Relaxed structures: Sr2CuZn2Sb3

Hydrostatic pressure was applied to Sr2CuZn2Sb3. The atoms and the lattice relaxed at each pressure.

Sr2CuZn2Sb3 (P63/mmc), relaxed in PBEsol (VASP):
{"group": "P6_3/mmc", "cell": {"a": 4.485, "c": 23.877}, "sites": [["Cu", "2c", "1/3", "2/3", 0.25], ["Sb", "2d", "1/3", "2/3", 0.75], ["Sb", "4f", "1/3", "2/3", 0.073], ["Sr", "4e", 0, 0, 0.1586], ["Zn", "4f", "1/3", "2/3", 0.5431]]}

Sr2CuZn2Sb3 (P63/mmc), relaxed in GAM (VASP):
{"group": "P6_3/mmc", "cell": {"a": 4.655, "c": 24.614}, "sites": [["Cu", "2c", "1/3", "2/3", 0.25], ["Sb", "2d", "1/3", "2/3", 0.75], ["Sb", "4f", "1/3", "2/3", 0.0741], ["Sr", "4e", 0, 0, 0.1592], ["Zn", "4f", "1/3", "2/3", 0.5415]]}

Sr2CuZn2Sb3 (P63/mmc), at 0.5 GPa, relaxed in r2SCAN (VASP):
{"group": "P6_3/mmc", "cell": {"a": 4.508, "c": 24.187}, "sites": [["Cu", "2c", "1/3", "2/3", 0.25], ["Sb", "2d", "1/3", "2/3", 0.75], ["Sb", "4f", "1/3", "2/3", 0.0725], ["Sr", "4e", 0, 0, 0.1584], ["Zn", "4f", "1/3", "2/3", 0.5424]]}

Sr2CuZn2Sb3 (P63/mmc), at 0.5 GPa, relaxed in PBEsol (VASP):
{"group": "P6_3/mmc", "cell": {"a": 4.473, "c": 23.762}, "sites": [["Cu", "2c", "1/3", "2/3", 0.25], ["Sb", "2d", "1/3", "2/3", 0.75], ["Sb", "4f", "1/3", "2/3", 0.0732], ["Sr", "4e", 0, 0, 0.1586], ["Zn", "4f", "1/3", "2/3", 0.5431]]}

Sr2CuZn2Sb3 (P63/mmc), at 0.5 GPa, relaxed in GAM (VASP):
{"group": "P6_3/mmc", "cell": {"a": 4.637, "c": 24.458}, "sites": [["Cu", "2c", "1/3", "2/3", 0.25], ["Sb", "2d", "1/3", "2/3", 0.75], ["Sb", "4f", "1/3", "2/3", 0.0744], ["Sr", "4e", 0, 0, 0.1593], ["Zn", "4f", "1/3", "2/3", 0.5414]]}

Sr2CuZn2Sb3 (P63/mmc), at 1 GPa, relaxed in r2SCAN (VASP):
{"group": "P6_3/mmc", "cell": {"a": 4.496, "c": 24.079}, "sites": [["Cu", "2c", "1/3", "2/3", 0.25], ["Sb", "2d", "1/3", "2/3", 0.75], ["Sb", "4f", "1/3", "2/3", 0.0727], ["Sr", "4e", 0, 0, 0.1584], ["Zn", "4f", "1/3", "2/3", 0.5425]]}

Sr2CuZn2Sb3 (P63/mmc), at 1 GPa, relaxed in PBEsol (VASP):
{"group": "P6_3/mmc", "cell": {"a": 4.463, "c": 23.649}, "sites": [["Cu", "2c", "1/3", "2/3", 0.25], ["Sb", "2d", "1/3", "2/3", 0.75], ["Sb", "4f", "1/3", "2/3", 0.0734], ["Sr", "4e", 0, 0, 0.1586], ["Zn", "4f", "1/3", "2/3", 0.5432]]}

Sr2CuZn2Sb3 (P63/mmc), at 1 GPa, relaxed in GAM (VASP):
{"group": "P6_3/mmc", "cell": {"a": 4.621, "c": 24.314}, "sites": [["Cu", "2c", "1/3", "2/3", 0.25], ["Sb", "2d", "1/3", "2/3", 0.75], ["Sb", "4f", "1/3", "2/3", 0.0746], ["Sr", "4e", 0, 0, 0.1593], ["Zn", "4f", "1/3", "2/3", 0.5414]]}

Sr2CuZn2Sb3 (P63/mmc), at 1.5 GPa, relaxed in r2SCAN (VASP):
{"group": "P6_3/mmc", "cell": {"a": 4.485, "c": 23.975}, "sites": [["Cu", "2c", "1/3", "2/3", 0.25], ["Sb", "2d", "1/3", "2/3", 0.75], ["Sb", "4f", "1/3", "2/3", 0.0728], ["Sr", "4e", 0, 0, 0.1584], ["Zn", "4f", "1/3", "2/3", 0.5426]]}

Sr2CuZn2Sb3 (P63/mmc), at 1.5 GPa, relaxed in PBEsol (VASP):
{"group": "P6_3/mmc", "cell": {"a": 4.453, "c": 23.542}, "sites": [["Cu", "2c", "1/3", "2/3", 0.25], ["Sb", "2d", "1/3", "2/3", 0.75], ["Sb", "4f", "1/3", "2/3", 0.0736], ["Sr", "4e", 0, 0, 0.1587], ["Zn", "4f", "1/3", "2/3", 0.5433]]}

Sr2CuZn2Sb3 (P63/mmc), at 1.5 GPa, relaxed in GAM (VASP):
{"group": "P6_3/mmc", "cell": {"a": 4.605, "c": 24.178}, "sites": [["Cu", "2c", "1/3", "2/3", 0.25], ["Sb", "2d", "1/3", "2/3", 0.75], ["Sb", "4f", "1/3", "2/3", 0.0748], ["Sr", "4e", 0, 0, 0.1593], ["Zn", "4f", "1/3", "2/3", 0.5414]]}

Sr2CuZn2Sb3 (P63/mmc), at 2 GPa, relaxed in r2SCAN (VASP):
{"group": "P6_3/mmc", "cell": {"a": 4.475, "c": 23.87}, "sites": [["Cu", "2c", "1/3", "2/3", 0.25], ["Sb", "2d", "1/3", "2/3", 0.75], ["Sb", "4f", "1/3", "2/3", 0.073], ["Sr", "4e", 0, 0, 0.1584], ["Zn", "4f", "1/3", "2/3", 0.5427]]}

Sr2CuZn2Sb3 (P63/mmc), at 2 GPa, relaxed in PBEsol (VASP):
{"group": "P6_3/mmc", "cell": {"a": 4.443, "c": 23.437}, "sites": [["Cu", "2c", "1/3", "2/3", 0.25], ["Sb", "2d", "1/3", "2/3", 0.75], ["Sb", "4f", "1/3", "2/3", 0.0738], ["Sr", "4e", 0, 0, 0.1587], ["Zn", "4f", "1/3", "2/3", 0.5434]]}

Sr2CuZn2Sb3 (P63/mmc), at 2 GPa, relaxed in GAM (VASP):
{"group": "P6_3/mmc", "cell": {"a": 4.591, "c": 24.047}, "sites": [["Cu", "2c", "1/3", "2/3", 0.25], ["Sb", "2d", "1/3", "2/3", 0.75], ["Sb", "4f", "1/3", "2/3", 0.075], ["Sr", "4e", 0, 0, 0.1594], ["Zn", "4f", "1/3", "2/3", 0.5414]]}
